Relaxed structures: Pnma CoB(210) on Fm-3m Cu(111)

3 cells of CoB(210) on 17 of Cu(111), with [1-21] along [3-41]; the film is strained by +3.0% and −1.5% in the plane and −0.1% along its normal. The learned potential PET-MAD placed the film on the substrate, for up to three pairs of terminations. DFT then relaxed up to 6 Å on each side of the interface, with the rest of the substrate held and the rest of the film rigid, and the same atoms of each slab alone.

The interface (72 B, 72 Co and 102 Cu atoms), relaxed in r2SCAN+rVV10:
246
Lattice="-2.5239 8.7432 0 -8.8338 -6.5574 0 0 0 35.84" pbc="T T F"
Cu -8.833 -3.648 6.753
Cu -6.309 -3.648 6.753
Cu -10.095 -1.462 6.753
Cu -7.571 -1.462 6.753
Cu -5.047 -1.462 6.753
Cu -2.523 -1.462 6.753
Cu -8.833 0.724 6.753
Cu -6.309 0.724 6.753
Cu -3.785 0.724 6.753
Cu -1.261 0.724 6.753
Cu -10.095 2.909 6.753
Cu -7.571 2.909 6.753
Cu -5.047 2.909 6.753
Cu -2.523 2.909 6.753
Cu -6.309 5.095 6.753
Cu -3.785 5.095 6.753
Cu -2.523 7.281 6.753
Cu -8.834 -5.106 8.781
Cu -7.572 -2.92 8.781
Cu -5.048 -2.92 8.781
Cu -8.834 -0.734 8.781
Cu -6.31 -0.734 8.781
Cu -3.786 -0.734 8.781
Cu -1.262 -0.734 8.781
Cu -10.096 1.452 8.781
Cu -7.572 1.452 8.781
Cu -5.048 1.452 8.781
Cu -2.524 1.452 8.781
Cu -8.834 3.638 8.781
Cu -6.31 3.638 8.781
Cu -3.786 3.638 8.781
Cu -1.262 3.638 8.781
Cu -5.048 5.824 8.781
Cu -2.524 5.824 8.781
Cu -7.567 -4.369 10.813
Cu -8.829 -2.184 10.813
Cu -6.305 -2.184 10.813
Cu -3.781 -2.184 10.813
Cu -10.091 0.002 10.813
Cu -7.567 0.002 10.813
Cu -5.043 0.002 10.813
Cu -2.519 0.002 10.813
Cu -11.353 2.188 10.813
Cu -8.829 2.188 10.813
Cu -6.305 2.188 10.813
Cu -3.781 2.188 10.813
Cu -1.257 2.188 10.813
Cu -7.567 4.374 10.813
Cu -5.043 4.374 10.813
Cu -2.519 4.374 10.813
Cu -3.781 6.56 10.813
Cu -6.321 0.732 12.848
Cu -7.581 2.917 12.846
Cu -3.781 5.098 12.847
Cu -8.832 -3.658 12.878
Cu -6.319 -3.642 12.855
Cu -10.086 -1.476 12.868
Cu -2.526 -1.456 12.851
Cu -7.581 -1.448 12.856
Cu -5.057 -1.449 12.864
Cu -8.844 0.717 12.864
Cu -3.779 0.734 12.857
Cu -1.258 0.73 12.875
Cu -10.106 2.902 12.881
Cu -5.062 2.924 12.854
Cu -2.523 2.908 12.869
Cu -6.336 5.102 12.853
Cu -2.522 7.276 12.874
Cu -5.067 5.796 14.841
Cu -7.552 -2.854 14.879
Cu -5.082 -2.875 14.93
Cu -8.839 -0.718 14.948
Cu -6.316 -0.702 14.922
Cu -3.773 -0.715 14.895
Cu -1.246 -0.735 14.897
Cu -7.591 1.492 14.872
Cu -5.058 1.453 14.861
Cu -2.479 1.458 14.944
Cu -3.794 3.639 14.889
Cu -1.232 3.603 14.942
Cu -8.825 3.661 14.898
Cu -6.327 3.654 14.913
Cu -2.468 5.789 14.906
Cu -8.809 -5.109 14.975
Cu -10.064 1.435 14.96
Cu -3.792 6.436 16.777
Cu -7.489 -4.188 16.866
Cu -3.714 -2.2 16.882
Cu -5.028 0.008 16.944
Cu -7.61 0.138 16.906
Cu -6.33 2.149 16.903
Cu -3.83 2.118 16.853
Cu -2.532 4.213 16.944
Cu -8.83 -2.148 16.963
Cu -2.505 -0.04 16.969
Cu -11.312 2.105 16.958
Cu -5.093 4.295 16.988
Cu -7.552 4.465 16.969
Cu -8.867 2.348 17.063
Cu -6.307 -2.034 17.152
Cu -10.139 -0.072 17.2
Cu -1.164 2.118 17.203
B -7.701 -2.702 18.721
B -4.144 0.848 18.702
B -7.936 1.492 18.724
B -6.414 5.355 18.696
B -0.469 0.085 18.872
B -2.66 4.716 18.87
Co -8.077 -4.857 18.999
Co -4.513 -1.318 18.965
Co -8.3 -0.668 18.997
Co -2.979 2.564 19
Co -6.744 3.273 18.977
Co -3.252 6.764 19.019
Co -6.156 0.712 19.213
Co -5.874 -3.512 19.265
Co -9.658 -2.762 19.294
Co -9.935 1.446 19.286
B -8.721 3.105 19.348
B -6.477 -1.456 19.39
B -10.267 -0.671 19.423
Co -2.405 -0.001 19.384
B -1.194 1.686 19.441
B -4.944 2.419 19.366
Co -4.579 4.584 19.355
B -5.235 6.607 19.386
B -8.887 -4.13 20.699
B -3.516 -1.057 20.715
B -7.266 -0.322 20.672
B -3.845 3.164 20.707
B -7.633 3.876 20.681
B -2.225 6.979 20.721
Co -7.647 -2.449 20.821
Co -4.165 1.05 20.811
Co -7.917 1.752 20.799
Co -6.403 5.586 20.815
Co -0.361 0.297 20.875
Co -2.592 4.863 20.876
Co -7.047 -4.991 21.259
Co -5.488 -1.164 21.271
Co -9.261 -0.422 21.277
Co -2.007 2.319 21.28
Co -5.79 3.037 21.262
Co -4.241 6.846 21.294
B -5.833 -3.292 21.386
B -9.607 -2.553 21.405
B -2.352 0.183 21.425
B -6.117 0.909 21.377
B -9.889 1.639 21.401
B -4.575 4.733 21.419
B -4.718 -2.52 22.638
B -8.494 -1.782 22.639
B -3.134 1.303 22.646
B -6.908 2.025 22.636
B -8.164 -5.989 22.654
B -3.455 5.502 22.657
Co -8.83 -3.909 22.789
Co -3.47 -0.826 22.808
Co -7.243 -0.088 22.792
Co -3.789 3.378 22.796
Co -7.574 4.107 22.782
Co -2.198 7.192 22.801
Co -6.689 -2.626 23.202
Co -1.297 0.457 23.207
Co -5.083 1.186 23.207
Co -8.869 1.914 23.207
Co -1.641 4.66 23.202
Co -5.427 5.389 23.202
B -7.031 -4.76 23.357
B -5.416 -0.949 23.355
B -9.202 -0.22 23.355
B -1.983 2.527 23.357
B -5.769 3.255 23.357
B -4.154 7.065 23.355
B -7.792 -3.633 24.592
B -4.348 -0.159 24.592
B -8.134 0.569 24.592
B -2.744 3.653 24.592
B -6.53 4.382 24.592
B -3.087 7.855 24.592
Co -8.127 -5.768 24.747
Co -4.687 -2.291 24.741
Co -8.473 -1.562 24.741
Co -3.079 1.518 24.747
Co -6.865 2.247 24.747
Co -3.425 5.723 24.741
Co -2.527 -1.03 25.161
Co -6.312 -0.301 25.161
Co -10.098 0.428 25.161
Co -0.933 2.782 25.17
Co -4.719 3.51 25.17
Co -8.505 4.239 25.17
B -6.652 -2.414 25.297
B -1.262 0.665 25.298
B -5.047 1.394 25.298
B -8.833 2.123 25.298
B -1.604 4.872 25.297
B -5.389 5.6 25.297
B -9.001 -5.137 26.56
B -3.647 -2.048 26.561
B -7.433 -1.319 26.561
B -3.954 2.149 26.56
B -7.739 2.878 26.56
B -2.385 5.967 26.561
Co -7.771 -3.428 26.661
Co -4.283 0.033 26.655
Co -8.069 0.762 26.655
Co -2.723 3.858 26.661
Co -6.509 4.587 26.661
Co -3.021 8.048 26.655
Co -5.62 -2.198 27.097
Co -9.406 -1.47 27.097
Co -2.142 1.28 27.081
Co -5.928 2.009 27.081
Co -9.714 2.738 27.081
Co -4.358 5.816 27.097
B -2.491 -0.805 27.249
B -6.277 -0.077 27.249
B -10.063 0.652 27.249
B -5.927 -4.289 27.253
B -0.879 2.997 27.253
B -4.665 3.726 27.253
Co -8.957 -4.96 28.601
Co -3.614 -1.87 28.607
Co -7.4 -1.141 28.607
B -3.287 0.277 28.634
B -7.072 1.006 28.634
B -10.858 1.734 28.634
Co -3.909 2.326 28.601
Co -7.695 3.054 28.601
Co -2.352 6.145 28.607
B -4.824 -3.555 28.652
B -8.61 -2.826 28.652
B -3.562 4.46 28.652
Co -6.783 -3.699 28.921
Co -1.493 -0.592 28.928
Co -5.279 0.136 28.928
Co -9.065 0.865 28.928
Co -1.735 3.587 28.921
Co -5.521 4.316 28.921
B -5.598 -1.939 29.125
B -9.384 -1.21 29.125
B -2.061 1.515 29.122
B -5.847 2.243 29.122
B -9.633 2.972 29.122
B -4.336 6.076 29.125

The strained slab of Pnma CoB(210) alone (72 B and 72 Co atoms), relaxed in r2SCAN+rVV10:
144
Lattice="-2.5239 8.7432 0 -8.8338 -6.5574 0 0 0 24" pbc="T T F"
B -7.72 -2.685 6.862
B -0.405 0.036 6.861
B -4.191 0.765 6.861
B -7.976 1.494 6.861
B -2.672 4.601 6.862
B -6.457 5.33 6.862
Co -8.059 -4.778 7.029
Co -4.505 -1.328 7.024
Co -8.291 -0.599 7.024
Co -3.012 2.508 7.029
Co -6.798 3.237 7.029
Co -3.243 6.687 7.024
B -1.177 1.649 7.346
B -4.963 2.377 7.346
B -8.749 3.106 7.346
Co -5.877 -3.5 7.362
Co -9.662 -2.771 7.362
B -6.501 -1.455 7.359
B -10.287 -0.726 7.359
Co -2.387 -0.029 7.357
Co -6.172 0.7 7.357
Co -9.958 1.428 7.357
Co -4.615 4.515 7.362
B -5.239 6.56 7.359
B -8.892 -4.164 8.714
B -3.519 -1.084 8.717
B -7.305 -0.356 8.717
B -3.844 3.122 8.714
B -7.63 3.851 8.714
B -2.257 6.93 8.717
Co -7.662 -2.448 8.89
Co -0.363 0.294 8.873
Co -4.149 1.023 8.873
Co -7.935 1.752 8.873
Co -2.615 4.838 8.89
Co -6.4 5.566 8.89
Co -7.051 -5.018 9.288
Co -5.508 -1.186 9.296
Co -9.294 -0.458 9.296
Co -2.003 2.268 9.287
Co -5.788 2.997 9.288
Co -4.246 6.828 9.296
B -5.844 -3.31 9.423
B -9.63 -2.581 9.423
B -2.34 0.154 9.419
B -6.126 0.882 9.419
B -9.912 1.611 9.419
B -4.582 4.705 9.423
B -8.175 -6.018 10.678
B -4.731 -2.54 10.675
B -8.517 -1.812 10.675
B -3.128 1.268 10.678
B -6.913 1.997 10.678
B -3.469 5.474 10.675
Co -8.844 -3.94 10.809
Co -3.472 -0.852 10.817
Co -7.258 -0.123 10.817
Co -3.796 3.346 10.809
Co -7.582 4.075 10.809
Co -2.21 7.163 10.817
Co -6.699 -2.656 11.229
Co -1.307 0.427 11.233
Co -5.093 1.155 11.233
Co -8.879 1.884 11.233
Co -1.651 4.63 11.229
Co -5.437 5.359 11.229
B -7.041 -4.79 11.383
B -5.426 -0.979 11.382
B -9.212 -0.251 11.382
B -1.993 2.496 11.383
B -5.779 3.225 11.383
B -4.164 7.035 11.382
B -7.802 -3.663 12.619
B -4.358 -0.19 12.618
B -8.144 0.539 12.618
B -2.754 3.623 12.619
B -6.54 4.351 12.619
B -3.096 7.825 12.618
Co -8.137 -5.798 12.774
Co -4.697 -2.321 12.768
Co -8.483 -1.593 12.768
Co -3.089 1.488 12.774
Co -6.875 2.216 12.774
Co -3.435 5.693 12.768
Co -2.537 -1.06 13.188
Co -6.322 -0.331 13.188
Co -10.108 0.397 13.188
Co -0.943 2.751 13.196
Co -4.729 3.48 13.196
Co -8.515 4.208 13.196
B -6.661 -2.445 13.323
B -1.271 0.635 13.325
B -5.057 1.364 13.325
B -8.843 2.092 13.325
B -1.613 4.841 13.323
B -5.399 5.57 13.323
B -9.011 -5.167 14.587
B -3.657 -2.078 14.588
B -7.443 -1.35 14.588
B -3.963 2.119 14.587
B -7.749 2.847 14.587
B -2.395 5.936 14.588
Co -7.781 -3.458 14.688
Co -4.293 0.003 14.682
Co -8.079 0.731 14.682
Co -2.733 3.828 14.688
Co -6.519 4.556 14.688
Co -3.031 8.018 14.682
Co -5.63 -2.229 15.124
Co -9.416 -1.5 15.124
Co -2.152 1.25 15.108
Co -5.938 1.979 15.108
Co -9.724 2.707 15.108
Co -4.368 5.786 15.124
B -5.937 -4.319 15.28
B -2.501 -0.836 15.276
B -6.287 -0.107 15.276
B -10.073 0.621 15.276
B -0.889 2.967 15.28
B -4.675 3.696 15.28
Co -8.967 -4.991 16.627
Co -3.624 -1.9 16.634
Co -7.41 -1.171 16.634
Co -3.919 2.295 16.627
Co -7.705 3.024 16.627
Co -2.362 6.115 16.634
B -4.834 -3.585 16.679
B -8.62 -2.857 16.679
B -3.296 0.246 16.661
B -7.082 0.975 16.661
B -10.868 1.704 16.661
B -3.572 4.429 16.679
Co -6.793 -3.729 16.947
Co -1.745 3.557 16.947
Co -5.531 4.285 16.947
Co -1.503 -0.623 16.954
Co -5.289 0.106 16.954
Co -9.075 0.834 16.954
B -2.071 1.484 17.148
B -5.857 2.213 17.148
B -9.643 2.941 17.148
B -5.608 -1.969 17.152
B -9.394 -1.241 17.152
B -4.346 6.045 17.152
